Relaxed crystal structures

CaTiO3 (R3c), relaxed in r2SCAN:
{"group": "R3c", "cell": {"a": 5.42, "c": 13.359}, "sites": [["Ca", "6a", 0, 0, 0.272], ["Ti", "6a", 0, 0, 0.0135], ["O", "18b", 0.5719, 0.003, 0.2501]]}

Ca4Ti3O10 (Pbca), relaxed in r2SCAN:
{"group": "Pbca", "cell": {"a": 5.39, "b": 5.452, "c": 26.994}, "sites": [["Ti", "4a", 0, 0, 0], ["Ti", "8c", -0.0006, -0.0086, 0.1422], ["Ca", "8c", 0.9946, 0.5392, 0.0696], ["Ca", "8c", -0.0073, 0.4587, 0.2051], ["O", "8c", 0.7089, 0.7908, 0.0109], ["O", "8c", 0.0736, 0.9825, 0.0705], ["O", "8c", 0.7103, 0.7925, 0.1308], ["O", "8c", 0.29, 0.2124, 0.1513], ["O", "8c", 0.9354, 0.0195, 0.2124]]}

Ca5Ti4O13 (Cmc21), relaxed in r2SCAN:
{"group": "Cmc2_1", "cell": {"a": 34.617, "b": 5.382, "c": 5.452}, "sites": [["Ca", "4a", 0, 0.7567, 0.457], ["Ca", "8b", 0.1092, 0.7436, 0.5374], ["Ca", "8b", 0.215, 0.743, 0.4558], ["Ti", "8b", 0.0552, 0.7508, 1.0001], ["Ti", "8b", 0.1659, 0.7495, 0.9889], ["O", "4a", 0, 0.6744, 0.0154], ["O", "8b", 0.0637, 0.4594, 0.786], ["O", "8b", 0.0464, 0.0409, 0.2052], ["O", "8b", 0.1099, 0.8244, 0.9791], ["O", "8b", 0.157, 0.4602, 0.7895], ["O", "8b", 0.173, 0.04, 0.2094], ["O", "8b", 0.2206, 0.6855, 0.0164]]}

Ca3Ti2O7 (Cmc21), relaxed in r2SCAN:
{"group": "Cmc2_1", "cell": {"a": 19.372, "b": 5.404, "c": 5.45}, "sites": [["Ca", "4a", 0, 0.7463, 0.536], ["Ca", "8b", 0.1876, 0.7414, 0.4596], ["Ti", "8b", 0.0997, 0.7498, 0.9918], ["O", "4a", 0, 0.8217, 0.9846], ["O", "8b", 0.0843, 0.4611, 0.7918], ["O", "8b", 0.1122, 0.0402, 0.2119], ["O", "8b", 0.1976, 0.686, 0.0199]]}

Ca3Ti2O7 (Cmc21), relaxed in HSEsol:
{"group": "Cmc2_1", "cell": {"a": 19.214, "b": 5.355, "c": 5.393}, "sites": [["Ca", "4a", 0, 0.7462, 0.536], ["Ca", "8b", 0.1875, 0.7411, 0.4625], ["Ti", "8b", 0.0995, 0.7502, 0.9947], ["O", "4a", 0, 0.8199, 0.9846], ["O", "8b", 0.0845, 0.4617, 0.7904], ["O", "8b", 0.1117, 0.039, 0.2125], ["O", "8b", 0.1973, 0.6876, 0.0191]]}

CaTiO3 (Pbcm), relaxed in r2SCAN:
{"group": "Pbcm", "cell": {"a": 5.41, "b": 5.449, "c": 15.219}, "sites": [["Ca", "4c", 0.2463, 0.25, 0], ["Ca", "4d", 0.2418, 0.1993, 0.25], ["Ti", "8e", 0.2548, 0.7288, 0.1254], ["O", "4c", 0.819, 0.25, 0], ["O", "4d", 0.3244, 0.7692, 0.25], ["O", "8e", 0.0431, 0.0403, 0.644], ["O", "8e", 0.4607, 0.0404, 0.1075]]}

CaTiO3 (Pna21), relaxed in r2SCAN:
{"group": "Pna2_1", "cell": {"a": 5.442, "b": 5.414, "c": 22.905}, "sites": [["Ca", "4a", 0.486, 0.0027, 0.09], ["Ca", "4a", 0.4676, -0.0022, 0.9246], ["Ca", "4a", 0.5486, 0.0086, 0.2559], ["Ti", "4a", 0.9827, -0.001, 0.0058], ["Ti", "4a", 0.0171, -0.0056, 0.173], ["Ti", "4a", 0.9765, 0.0036, 0.8387], ["O", "4a", 0.0036, 0.0686, 0.0871], ["O", "4a", 0.009, 0.9313, 0.9201], ["O", "4a", 0.9806, 0.925, 0.2535], ["O", "4a", 0.7921, 0.7108, 0.0145], ["O", "4a", 0.2153, 0.2879, 0.992], ["O", "4a", 0.7119, 0.7877, 0.1583], ["O", "4a", 0.2914, 0.2069, 0.183], ["O", "4a", 0.7154, 0.7897, 0.8238], ["O", "4a", 0.2928, 0.2104, 0.848]]}

CaTiO3 (Pca21), relaxed in r2SCAN:
{"group": "Pca2_1", "cell": {"a": 5.441, "b": 5.414, "c": 30.595}, "sites": [["Ca", "4a", 0.7302, 0.2521, 0.129], ["Ca", "4a", 0.7149, 0.2487, 0.0048], ["Ca", "4a", 0.7172, 0.2514, 0.8798], ["Ca", "4a", 0.7956, 0.259, 0.2531], ["Ti", "4a", 0.2633, 0.2443, 0.191], ["Ti", "4a", 0.2312, 0.2494, 0.0656], ["Ti", "4a", 0.2306, 0.2509, 0.9403], ["Ti", "4a", 0.229, 0.2469, 0.8152], ["O", "4a", 0.2529, 0.3193, 0.1261], ["O", "4a", 0.259, 0.1816, 0.0009], ["O", "4a", 0.26, 0.3196, 0.8757], ["O", "4a", 0.2288, 0.1744, 0.2508], ["O", "4a", 0.9614, 0.0365, 0.1793], ["O", "4a", 0.5392, 0.4576, 0.1981], ["O", "4a", 0.0414, 0.9608, 0.0717], ["O", "4a", 0.4654, 0.5371, 0.0546], ["O", "4a", 0.9696, 0.0349, 0.9293], ["O", "4a", 0.5421, 0.4619, 0.9463], ["O", "4a", 0.4689, 0.5386, 0.8034], ["O", "4a", 0.0452, 0.9603, 0.8217]]}

Ca3Ti2O7 (Pnma), relaxed in r2SCAN:
{"group": "Pnma", "cell": {"a": 5.438, "b": 19.433, "c": 5.405}, "sites": [["Ca", "4c", 0.2976, 0.25, 0.4968], ["Ca", "8d", 0.2259, 0.4371, 0.4899], ["Ti", "8d", 0.7558, 0.3494, 0.5004], ["O", "4c", 0.7455, 0.25, 0.5703], ["O", "8d", 0.5532, 0.3345, 0.2103], ["O", "8d", 0.9733, 0.3615, 0.7897], ["O", "8d", 0.778, 0.4473, 0.4377]]}

Ca3Ti2O7 (Pbcn), relaxed in r2SCAN:
{"group": "Pbcn", "cell": {"a": 19.356, "b": 5.437, "c": 5.439}, "sites": [["Ca", "4c", 0, 0.7552, 0.75], ["Ca", "8d", 0.1875, 0.7402, 0.7064], ["Ti", "8d", 0.0998, 0.7478, 0.2313], ["O", "4c", 0, 0.8156, 0.25], ["O", "8d", 0.0857, 0.463, 0.0383], ["O", "8d", 0.1111, 0.0405, 0.4592], ["O", "8d", 0.1978, 0.688, 0.2673]]}
